Relaxed structures from a DFT study of interstitial O near the interface of amorphous HfO2 on amorphous InGaZn4O7

They can include metastable forms and reference structures, such as a clean host or a free molecule. Learned potentials proposed many of the starting structures, and made any amorphous part.

A periodic cell (Ga11Hf40In11O158Zn44, charge -2), relaxed in r2SCAN:
264
Lattice="11 0 0 0 11 0 0 0 26.5684" pbc="T T T"
O 4.376 8.607 0.156
O 10.944 7.111 0.556
O 2.931 6.473 0.696
In 1.454 2.502 0.84
O 6.77 8.952 0.905
O 9.707 9.488 0.859
Zn 7.349 7.094 1.11
Zn 0.143 10.771 1.053
O 6.178 5.534 1.311
Zn 5.923 1.775 1.416
O 1.859 9.95 1.45
O 1.274 4.46 1.48
Zn 2.86 8.351 1.496
O 5.175 10.967 1.517
In 7.988 10.492 1.589
O 10.864 1.554 2.015
Zn 4.441 6.01 1.972
Zn 3.324 0.049 2.118
Zn 10.173 7.928 2.172
O 7.818 1.429 2.313
O 2.633 1.848 2.454
Zn 5.541 9.122 2.508
O 5.435 3.218 2.58
O 8.924 4.112 2.664
Zn 6.951 4.362 2.679
Ga 9.315 2.347 2.782
O 8.44 7.243 2.751
O 4.252 7.778 2.884
Zn 1.492 5.166 3.216
O 3.474 5.39 3.592
O 0.138 6.498 3.64
O 7.054 9.948 3.56
Zn 1.004 1.832 3.711
In 3.752 3.195 3.719
O 10.308 9.177 3.862
O 3.988 10.557 3.96
In 9.065 5.712 4.107
Zn 5.774 0.227 4.355
O 1.74 3.514 4.424
O 10.013 1.869 4.501
O 2.216 8.341 4.541
Zn 8.245 8.741 4.477
O 7.105 4.894 4.593
Ga 3.626 7.002 4.627
Ga 0.428 7.953 4.746
Zn 10.2 10.934 4.703
O 5.021 2.041 5.005
O 1.297 0.285 5.081
Ga 2.764 10.017 5.152
Zn 6.397 3.335 5.395
O 8.354 7.212 5.607
O 5.083 7.353 5.692
O 10.071 4.942 5.846
Zn 1.067 4.684 5.894
O 8.925 10.333 6.036
Zn 9.584 3.045 6.123
Zn 6.576 6.149 6.087
O 2.437 6.071 6.2
O 5.992 10.81 6.322
O 7.78 2.324 6.537
Ga 1.224 1.348 6.639
O 0.141 7.946 6.551
Zn 4.734 1.335 6.778
O 5.396 4.42 6.843
Zn 5.359 8.946 6.779
Ga 7.693 0.437 6.859
O 0.5 2.999 6.911
O 3.323 9.464 6.854
In 9.499 6.591 7.301
O 2.899 1.108 7.353
Zn 3.788 5.28 7.445
Zn 10.245 9.585 7.356
Zn 2.052 7.636 7.527
O 0.106 0.334 7.694
O 7.612 5.646 7.827
In 6.707 3.619 8.324
O 6.32 8.33 8.358
O 5.254 2.021 8.537
Ga 2.744 10.424 8.454
O 7.641 0.153 8.647
Zn 0.727 3.947 8.674
O 10.778 5.626 8.691
O 3.572 6.863 8.739
O 9.44 8.391 8.703
O 2.703 4.18 8.848
O 1.524 9.055 8.811
Zn 3.334 2.361 9.201
Zn 5.828 0.455 9.507
Ga 0.314 0.944 9.451
O 8.319 3.205 9.487
In 6.754 6.488 9.527
Zn 4.622 8.308 9.597
O 4.265 10.226 9.598
O 2.137 0.701 9.77
In 7.775 9.363 9.791
O 0.194 2.652 9.946
O 5.447 4.884 10.07
In 10.983 8.935 10.254
O 10.184 10.853 10.312
In 3.352 5.538 10.419
Ga 10.332 5.924 10.43
Zn 8.061 1.624 10.565
O 8.475 6.168 10.781
O 6.263 8.063 10.868
O 6.97 0.041 11.082
O 3.924 2.224 11.089
O 0.576 7.125 11.062
Zn 8.381 4.261 11.281
In 3.356 0.071 11.526
Zn 5.392 3.441 11.532
O 9.028 8.867 11.475
O 3.771 7.316 11.575
O 10.407 4.609 11.733
Zn 10.748 2.687 11.813
O 7.156 2.943 11.858
O 1.607 9.915 11.969
Zn 2.083 8.06 12.117
O 2.397 4.788 12.177
Zn 9.477 10.641 12.163
O 9.215 1.546 12.306
Zn 2.65 2.781 12.447
Zn 8.306 7.383 12.474
Ga 5.224 8.053 12.495
O 4.755 9.837 12.584
Zn 6.393 10.892 12.929
O 0.995 1.918 13.072
Zn 0.541 5.561 13.055
O 5.067 4.123 13.386
O 6.536 7.077 13.385
O 3.705 1 13.492
Ga 8.116 2.414 13.601
O 1.441 7.223 13.733
Zn 1.042 10.957 13.697
O 8.316 4.256 13.764
Zn 3.423 5.069 13.876
Zn 6.576 5.13 13.91
O 9.563 6.764 13.865
O 10.215 10.058 13.87
O 6.502 1.563 14.022
Zn 10.745 8.225 14.273
O 7.129 9.644 14.275
O 2.888 3.218 14.476
Zn 4.065 10.318 14.59
O 10.998 4.441 14.701
O 4.463 8.223 14.669
Hf 4.765 2.258 14.773
O 2.166 9.845 14.944
O 9.15 1.652 15.124
Hf 1.061 2.773 15.056
Hf 9.261 5.333 15.316
Hf 8.702 10.475 15.306
Hf 2.541 7.793 15.416
Hf 6.485 7.91 15.484
O 2.989 5.824 15.597
O 7.222 5.988 15.634
O 0.853 0.949 15.693
O 4.691 0.7 16.095
O 0.582 8.04 16.117
O 8.417 8.429 16.079
O 5.022 3.78 16.17
O 8.202 3.925 16.399
O 7.524 0.469 16.625
O 10.159 10.1 16.61
O 1.826 3.339 16.884
Hf 1.229 10.322 16.87
O 5.311 6.552 17.049
O 5.811 9.108 16.995
Hf 8.715 2.137 17.159
O 9.78 6.107 17.188
O 2.841 8.758 17.223
Hf 3.361 4.665 17.251
Hf 6.558 4.771 17.395
Hf 9.984 8.116 17.391
Hf 5.819 0.069 17.693
O 1.892 0.689 18.131
O 10.259 3.556 18.073
Hf 4.43 7.927 18.199
O 10.074 1.083 18.33
O 7.186 2.783 18.323
Hf 0.873 2.309 18.543
O 2.973 6.253 18.473
O 4.883 4.297 18.615
O 0.24 9.4 18.631
O 7.637 5.836 18.811
O 8.697 8.643 18.928
O 4.699 9.865 18.993
O 7.407 0.187 19.096
O 5.041 1.479 19.25
Hf 9.545 5.13 19.185
O 2.303 3.794 19.284
O 0.316 6.853 19.441
Hf 9.311 10.602 19.56
O 5.578 7.409 19.857
Hf 4.169 3.213 20.145
Hf 1.82 5.659 20.182
Hf 7.173 1.955 20.285
Hf 7.618 7.645 20.294
O 8.613 3.615 20.363
Hf 1.004 8.735 20.358
O 0.591 1.983 20.545
O 2.355 10.284 20.57
Hf 4.317 10.941 20.588
O 10.901 4.655 20.761
O 2.677 7.566 20.787
O 8.939 1.099 20.864
O 8.959 6.392 20.967
O 10.837 10.316 21.054
O 3.299 1.636 21.23
O 5.889 3.369 21.154
O 3.581 5 21.265
O 8.321 9.492 21.314
O 6.12 0.507 21.47
Hf 9.957 2.728 21.578
Hf 4.663 7.335 21.697
Hf 1.546 0.686 21.847
O 4.68 9.41 21.921
O 10.932 7.968 22.083
O 6.682 7.954 22.172
O 1.374 5.885 22.372
Hf 10.197 5.878 22.495
O 7.882 2.526 22.714
O 5.755 5.851 22.675
Hf 6.58 10.01 22.71
Hf 9.858 9.845 22.847
O 10.807 1.122 22.963
O 1.726 3.228 22.968
Hf 6.539 4.034 22.996
O 1.614 9.717 23.025
O 10.29 3.912 23.221
Hf 2.946 4.646 23.198
O 3.569 7.231 23.408
Hf 1.547 7.702 23.436
O 8.272 5.456 23.472
O 8.259 10.855 23.585
O 4.619 3.453 23.655
O 2.332 0.972 23.805
O 8.823 8.231 23.786
Hf 7.088 7.051 24.105
O 5.71 0.581 24.261
Hf 0.523 2.444 24.485
O 10.966 6.712 24.488
O 6.051 8.871 24.518
Hf 7.753 1.484 24.668
O 10.753 9.666 24.749
Hf 4.045 1.851 24.863
Zn 9.126 4.118 24.917
O 2.467 5.631 24.917
O 7.163 3.551 25.004
Hf 1.815 10.406 25.022
O 9.533 2.075 25.14
O 5.579 6.101 25.279
O 2.131 8.385 25.276
Hf 3.888 7.142 25.509
O 2.381 2.894 25.583
Hf 9.841 8.079 25.639
O 3.646 0 25.778
O 10.972 4.09 25.752
O 8.182 6.973 25.913
O 0.8 0.867 26.058
Hf 5.552 10.165 26.069
O 7.271 0.384 26.338
Zn 5.881 4.378 26.278
O 5.071 2.588 26.396
Hf 1.074 5.63 26.418

A periodic cell (Ga11Hf40In11O158Zn44, charge -2), relaxed in r2SCAN:
264
Lattice="11 0 0 0 11 0 0 0 26.5684" pbc="T T T"
O 4.391 8.584 0.154
O 10.94 7.098 0.565
O 2.935 6.461 0.684
In 1.439 2.505 0.838
O 6.77 8.942 0.92
O 9.705 9.479 0.868
Zn 7.337 7.079 1.112
Zn 0.139 10.769 1.05
O 6.162 5.527 1.318
Zn 5.894 1.761 1.43
O 1.857 9.949 1.449
O 1.265 4.465 1.476
Zn 2.853 8.349 1.467
O 5.155 10.949 1.521
In 7.981 10.487 1.596
O 10.837 1.559 2.02
Zn 4.426 6.016 1.985
Zn 3.311 0.048 2.145
Zn 10.146 7.917 2.18
O 7.794 1.428 2.301
O 2.605 1.846 2.464
Zn 5.528 9.118 2.505
O 5.386 3.218 2.566
O 8.878 4.122 2.68
Zn 6.902 4.351 2.71
Ga 9.283 2.359 2.773
O 8.408 7.25 2.773
O 4.221 7.795 2.892
Zn 1.468 5.189 3.204
O 3.449 5.407 3.601
O 0.105 6.518 3.646
O 7.02 9.957 3.578
Zn 0.969 1.84 3.714
In 3.722 3.203 3.728
O 10.239 9.187 3.893
O 3.948 10.612 4.013
In 9.013 5.727 4.122
Zn 5.756 0.219 4.402
O 1.702 3.53 4.408
O 9.945 1.89 4.509
O 2.172 8.382 4.548
Zn 8.196 8.753 4.515
O 7.061 4.897 4.622
Ga 3.579 7.028 4.636
Zn 10.127 10.954 4.713
Ga 0.392 7.974 4.754
O 5.016 2.068 5.023
O 1.219 0.295 5.096
Ga 2.713 10.05 5.182
Zn 6.361 3.366 5.487
O 8.261 7.221 5.659
O 5.029 7.392 5.713
Zn 1.026 4.715 5.865
O 10.022 4.985 5.853
Zn 9.538 3.086 6.109
Zn 6.506 6.163 6.113
O 8.846 10.384 6.061
O 2.368 6.12 6.171
O 5.974 10.842 6.393
Ga 1.127 1.363 6.65
O 0.081 7.975 6.56
O 7.75 2.42 6.69
Zn 4.639 1.316 6.756
O 5.305 4.513 6.85
Zn 5.294 8.963 6.839
Ga 7.661 0.51 6.932
O 0.454 3.038 6.875
O 3.268 9.493 6.887
O 2.808 1.111 7.339
In 9.434 6.618 7.325
Zn 10.185 9.614 7.352
Zn 3.692 5.375 7.455
Zn 1.976 7.733 7.532
O 10.964 0.398 7.711
O 7.577 5.591 7.936
In 6.478 3.722 8.437
O 6.254 8.359 8.421
O 5.147 2.043 8.483
Ga 2.682 10.504 8.486
Zn 0.67 3.99 8.64
O 7.702 0.306 8.742
O 10.695 5.662 8.704
O 3.434 6.957 8.726
O 9.349 8.456 8.711
O 1.384 9.205 8.778
O 2.615 4.218 8.86
Zn 3.275 2.423 9.24
Ga 0.229 0.988 9.459
Zn 5.751 0.611 9.606
In 6.762 6.517 9.637
O 4.197 10.28 9.617
O 10.789 2.704 9.745
Zn 4.568 8.337 9.686
O 2.047 0.84 9.792
In 7.67 9.414 9.845
O 5.298 5.022 10.027
In 10.892 9.005 10.249
O 7.213 3.177 10.331
In 3.261 5.637 10.413
Zn 8.215 1.429 10.506
Ga 10.32 5.997 10.461
O 10.11 10.985 10.486
O 8.461 6.058 10.864
O 6.264 8.096 10.938
O 0.601 7.217 10.986
O 6.871 0.075 11.092
O 4.025 2.196 11.069
Zn 5.537 3.454 11.404
O 3.766 7.44 11.523
O 9.006 8.826 11.454
In 3.41 0.073 11.555
Zn 10.911 2.774 11.683
Zn 8.513 4.214 11.682
O 10.584 4.697 11.711
O 1.634 9.971 11.945
O 9.056 2.312 12.019
O 2.453 4.758 12.135
Zn 2.054 8.117 12.116
Zn 9.563 10.511 12.317
Zn 2.724 2.733 12.476
Zn 8.273 7.361 12.509
Ga 5.212 8.064 12.603
O 4.824 9.88 12.669
O 0.966 1.923 13.001
Zn 6.539 10.945 13.046
Zn 0.727 5.483 13.053
O 5.065 4.095 13.209
O 6.52 6.966 13.362
O 3.65 1.009 13.482
O 8.475 0.37 13.596
O 8.224 4.179 13.671
O 1.55 7.16 13.708
Zn 1.122 10.854 13.725
O 6.475 1.89 13.793
Ga 8.38 2.244 13.807
Zn 3.442 5.02 13.859
O 9.474 6.682 13.901
O 10.41 9.773 13.934
Zn 6.505 5.065 13.961
Zn 10.817 7.966 14.318
O 6.987 9.427 14.374
O 2.834 3.214 14.463
O 4.49 8.061 14.607
Zn 4.141 10.308 14.578
Hf 4.751 2.281 14.707
O 0.091 4.538 14.665
O 2.298 9.729 14.943
Hf 0.906 2.692 15.015
O 9.7 2.222 15.258
Hf 9.274 5.206 15.301
Hf 8.718 10.176 15.256
Hf 2.606 7.715 15.434
Hf 6.465 7.788 15.506
O 1.006 0.802 15.571
O 3.025 5.745 15.59
O 7.208 5.885 15.627
O 4.838 0.676 16
O 5.011 3.777 16.114
O 8.457 8.264 16.109
O 0.658 7.925 16.157
O 7.692 0.524 16.415
O 8.134 3.876 16.395
O 10.207 10.002 16.618
O 1.745 3.261 16.845
Hf 1.278 10.246 16.839
O 5.868 9.08 16.997
O 5.335 6.552 17.061
Hf 8.805 2.128 17.173
Hf 3.317 4.564 17.211
O 9.797 6.007 17.166
O 2.887 8.716 17.238
Hf 6.556 4.745 17.402
Hf 10.053 8.015 17.411
Hf 5.926 0.036 17.618
O 1.929 0.639 18.088
O 10.262 3.506 18.14
Hf 4.457 7.909 18.216
O 10.167 1.022 18.299
O 7.242 2.773 18.335
O 2.97 6.179 18.423
Hf 0.909 2.251 18.536
O 4.872 4.234 18.568
O 0.287 9.356 18.648
O 7.651 5.816 18.814
O 8.749 8.601 18.928
O 4.757 9.88 18.937
O 7.506 0.181 18.964
O 5.102 1.455 19.22
Hf 9.556 5.1 19.194
O 2.324 3.742 19.25
O 0.316 6.809 19.409
Hf 9.384 10.556 19.521
O 5.612 7.396 19.861
Hf 4.199 3.176 20.124
Hf 1.853 5.623 20.133
Hf 7.205 1.935 20.253
Hf 7.652 7.623 20.289
O 8.618 3.608 20.405
Hf 1.047 8.703 20.36
Hf 4.357 10.919 20.544
O 0.628 1.947 20.551
O 2.394 10.248 20.558
O 2.739 7.528 20.7
O 8.976 1.073 20.81
O 10.927 4.624 20.766
O 8.984 6.368 20.971
O 5.915 3.337 21.139
O 10.878 10.288 21.053
O 3.332 1.601 21.206
O 3.594 4.957 21.235
O 8.353 9.471 21.299
O 6.174 0.457 21.411
Hf 9.985 2.691 21.568
Hf 4.687 7.326 21.692
Hf 1.579 0.646 21.84
O 4.707 9.395 21.896
O 10.956 7.943 22.087
O 6.708 7.935 22.173
O 1.407 5.884 22.355
Hf 10.23 5.839 22.479
O 7.899 2.482 22.716
O 5.766 5.827 22.665
Hf 6.599 9.992 22.701
Hf 9.874 9.821 22.835
O 10.831 1.091 22.956
O 1.758 3.22 22.974
Hf 6.569 4.007 22.98
O 1.657 9.684 23.027
O 10.314 3.877 23.218
Hf 2.977 4.639 23.178
O 3.578 7.229 23.396
O 8.292 5.431 23.467
Hf 1.549 7.676 23.461
O 4.644 3.433 23.644
O 8.278 10.831 23.578
O 2.341 0.957 23.802
O 8.836 8.213 23.789
Hf 7.107 7.027 24.098
O 5.727 0.556 24.234
Hf 0.547 2.421 24.476
O 10.974 6.68 24.504
O 6.055 8.844 24.515
Hf 7.769 1.462 24.662
O 10.776 9.635 24.74
Hf 4.06 1.837 24.853
Zn 9.147 4.089 24.91
O 2.478 5.622 24.9
O 7.182 3.532 24.996
Hf 1.832 10.388 25.023
O 9.551 2.049 25.134
O 5.594 6.076 25.272
O 2.142 8.365 25.295
Hf 3.908 7.124 25.499
O 2.402 2.866 25.591
Hf 9.845 8.065 25.643
O 10.996 4.063 25.752
O 3.665 10.978 25.761
O 8.183 6.966 25.92
O 0.811 0.849 26.059
Hf 5.562 10.143 26.06
O 7.278 0.35 26.328
Zn 5.898 4.359 26.276
O 5.098 2.562 26.382
Hf 1.079 5.628 26.404

A periodic cell (Ga11Hf40In11O158Zn44, charge -1, net moment 1 μB), relaxed in r2SCAN:
264
Lattice="11 0 0 0 11 0 0 0 26.5684" pbc="T T T"
O 4.368 8.613 0.151
O 10.937 7.109 0.554
O 2.933 6.474 0.677
In 1.464 2.498 0.845
O 6.766 8.958 0.907
O 9.709 9.489 0.871
Zn 7.344 7.098 1.118
Zn 0.154 10.769 1.06
O 6.178 5.539 1.325
Zn 5.909 1.778 1.407
O 1.277 4.46 1.476
Zn 2.854 8.356 1.48
O 1.851 9.95 1.524
O 5.164 10.968 1.528
In 7.985 10.498 1.586
O 10.859 1.56 2.027
Zn 4.429 6.013 1.969
Zn 3.324 0.049 2.16
Zn 10.165 7.922 2.179
O 7.803 1.424 2.333
O 2.632 1.854 2.47
Zn 5.544 9.124 2.509
O 5.405 3.228 2.555
O 8.903 4.109 2.686
Zn 6.925 4.352 2.71
Ga 9.304 2.346 2.79
O 8.429 7.246 2.782
O 4.248 7.788 2.886
Zn 1.483 5.159 3.218
O 3.463 5.404 3.608
O 0.129 6.492 3.645
O 7.056 9.938 3.574
Zn 0.999 1.835 3.711
In 3.758 3.203 3.735
O 10.285 9.161 3.893
O 4.005 10.582 4.01
In 9.049 5.706 4.123
Zn 5.81 0.244 4.355
O 1.742 3.513 4.444
O 9.992 1.867 4.52
Zn 8.235 8.711 4.492
O 7.096 4.876 4.628
Ga 3.634 7.021 4.621
O 2.212 8.341 4.563
Zn 10.186 10.926 4.713
Ga 0.426 7.942 4.754
O 5.065 2.066 5.016
O 1.288 0.283 5.082
Ga 2.76 10.017 5.166
Zn 6.413 3.353 5.521
O 8.299 7.19 5.671
O 5.077 7.362 5.71
Zn 1.075 4.69 5.916
O 10.075 4.954 5.853
Zn 9.594 3.064 6.117
Zn 6.553 6.127 6.121
O 8.921 10.343 6.066
O 2.417 6.088 6.257
O 6.038 10.836 6.354
Ga 1.207 1.357 6.624
O 0.12 7.922 6.56
Zn 4.703 1.296 6.741
O 7.811 2.396 6.694
Zn 5.39 8.976 6.728
Ga 7.732 0.491 6.887
O 0.504 3.009 6.931
O 5.367 4.486 6.894
O 3.328 9.471 6.872
In 9.495 6.565 7.323
O 2.879 1.108 7.356
Zn 10.257 9.563 7.365
Zn 3.74 5.311 7.502
Zn 2.013 7.65 7.562
O 0.08 0.341 7.676
O 7.66 5.513 7.96
O 6.373 8.334 8.322
Ga 2.7 10.457 8.446
O 5.252 1.99 8.484
In 6.539 3.674 8.506
O 7.757 0.259 8.692
Zn 0.702 3.897 8.732
O 10.738 5.577 8.717
O 9.444 8.385 8.732
O 1.446 9.122 8.785
O 2.662 4.14 8.901
O 3.502 6.887 8.855
Zn 3.365 2.352 9.216
Ga 0.27 0.955 9.417
Zn 5.799 0.483 9.534
Zn 4.664 8.334 9.451
In 6.786 6.467 9.602
O 4.221 10.233 9.57
O 2.076 0.788 9.789
O 10.719 2.622 9.819
In 7.759 9.332 9.753
O 5.434 4.902 10.008
In 10.985 8.976 10.321
Zn 8.324 1.325 10.404
O 7.409 3.082 10.434
O 10.133 10.918 10.368
In 3.421 5.451 10.484
Ga 10.335 5.927 10.455
O 6.11 8.014 10.841
O 8.484 6.123 10.864
O 4.104 2.079 11.039
O 0.577 7.133 11.049
O 6.946 10.932 11.005
In 3.365 0.008 11.519
O 8.994 8.896 11.47
Zn 5.764 2.95 11.639
Zn 8.468 4.267 11.635
O 10.477 4.567 11.714
Zn 10.758 2.625 11.792
O 1.622 9.809 11.876
O 3.762 6.926 12.022
O 2.366 4.587 12.12
Zn 2.123 7.967 12.11
Zn 9.441 10.663 12.243
O 9.077 1.613 12.305
Zn 2.806 2.648 12.452
Zn 8.349 7.421 12.507
Ga 5.204 7.956 12.556
O 4.724 9.739 12.558
Zn 6.408 10.738 12.853
O 1.038 1.847 12.972
Zn 0.647 5.446 13.046
O 6.403 1.675 13.241
O 5.173 4.056 13.219
O 6.61 7.073 13.392
O 3.728 0.972 13.464
O 8.241 4.133 13.562
Zn 3.51 5.08 13.707
O 1.454 7.137 13.721
Zn 1.087 10.904 13.677
O 9.591 6.722 13.841
O 10.283 9.97 13.828
Ga 8.134 2.274 13.885
Zn 6.553 5.14 13.911
Zn 10.826 8.145 14.29
O 7.202 9.641 14.257
O 2.998 3.195 14.458
O 10.971 4.321 14.639
Zn 4.103 10.305 14.566
Hf 4.932 2.304 14.729
O 4.56 8.207 14.688
O 2.206 9.75 14.857
Hf 1.164 2.718 14.988
O 9.313 1.459 15.121
Hf 9.336 5.353 15.313
Hf 8.817 10.316 15.343
Hf 2.607 7.738 15.381
O 6.957 2.458 15.474
O 3.052 5.776 15.483
Hf 6.537 7.862 15.521
O 1.01 0.887 15.607
O 7.262 5.906 15.586
O 4.837 0.668 15.979
O 4.953 3.879 16.117
O 0.681 7.873 16.127
O 8.506 8.331 16.093
O 8.335 3.933 16.379
O 10.345 9.964 16.559
O 7.652 0.26 16.676
O 1.772 3.341 16.839
Hf 1.362 10.295 16.859
O 5.393 6.586 17.014
O 5.885 9.092 17.017
Hf 8.657 2.068 17.11
O 9.847 6.047 17.142
Hf 3.325 4.655 17.177
O 2.929 8.786 17.154
Hf 6.553 4.733 17.359
Hf 10.149 8.044 17.459
Hf 5.863 0.045 17.67
O 1.923 0.722 18.099
O 10.208 3.506 18.104
Hf 4.47 7.926 18.184
O 10.062 1.024 18.253
O 7.191 2.795 18.298
O 2.978 6.273 18.391
Hf 0.851 2.314 18.517
O 4.865 4.309 18.558
O 0.388 9.388 18.613
O 7.644 5.813 18.733
O 8.779 8.66 18.923
O 4.695 9.887 18.958
O 7.387 0.209 19.116
O 5.047 1.5 19.225
O 2.276 3.816 19.236
Hf 9.516 5.103 19.174
O 0.279 6.864 19.346
Hf 9.302 10.627 19.554
O 5.608 7.431 19.844
Hf 4.155 3.236 20.101
Hf 1.808 5.684 20.122
Hf 7.154 1.98 20.293
Hf 7.639 7.705 20.293
O 8.584 3.64 20.381
Hf 1.032 8.775 20.378
O 0.572 1.997 20.518
O 2.36 10.318 20.572
Hf 4.32 10.974 20.557
O 10.889 4.68 20.747
O 2.692 7.575 20.714
O 8.933 1.128 20.845
O 8.934 6.405 20.941
O 10.824 10.336 21.037
O 5.863 3.401 21.131
O 3.289 1.668 21.194
O 3.551 5.008 21.222
O 8.306 9.515 21.301
O 6.103 0.538 21.471
Hf 9.95 2.747 21.572
Hf 4.663 7.36 21.681
Hf 1.543 0.724 21.835
O 4.679 9.431 21.889
O 10.914 7.972 22.069
O 6.679 7.974 22.172
O 1.366 5.911 22.337
Hf 10.179 5.895 22.473
O 7.851 2.535 22.699
O 5.726 5.871 22.666
Hf 6.557 10.034 22.715
Hf 9.855 9.86 22.847
O 10.801 1.143 22.952
O 1.704 3.235 22.953
Hf 6.517 4.053 22.982
O 1.58 9.72 22.999
O 10.274 3.932 23.213
Hf 2.925 4.66 23.161
O 3.551 7.268 23.382
Hf 1.522 7.703 23.443
O 8.253 5.478 23.451
O 4.598 3.468 23.64
O 8.251 10.874 23.572
O 2.339 0.979 23.782
O 8.812 8.253 23.787
Hf 7.079 7.069 24.102
O 5.699 0.586 24.255
Hf 0.505 2.463 24.487
O 10.948 6.72 24.482
O 6.027 8.884 24.514
Hf 7.738 1.5 24.662
O 10.744 9.679 24.746
Hf 4.037 1.867 24.855
Zn 9.11 4.14 24.906
O 2.446 5.658 24.882
O 7.154 3.571 24.99
Hf 1.806 10.422 24.995
O 9.52 2.087 25.129
O 5.573 6.113 25.277
O 2.123 8.407 25.272
Hf 3.883 7.157 25.488
O 2.366 2.904 25.577
Hf 9.833 8.088 25.641
O 10.957 4.105 25.743
O 3.631 0.013 25.775
O 8.173 6.986 25.914
O 0.797 0.87 26.058
Hf 5.536 10.176 26.072
O 7.257 0.399 26.339
Zn 5.883 4.393 26.282
O 5.072 2.598 26.382
Hf 1.071 5.633 26.412
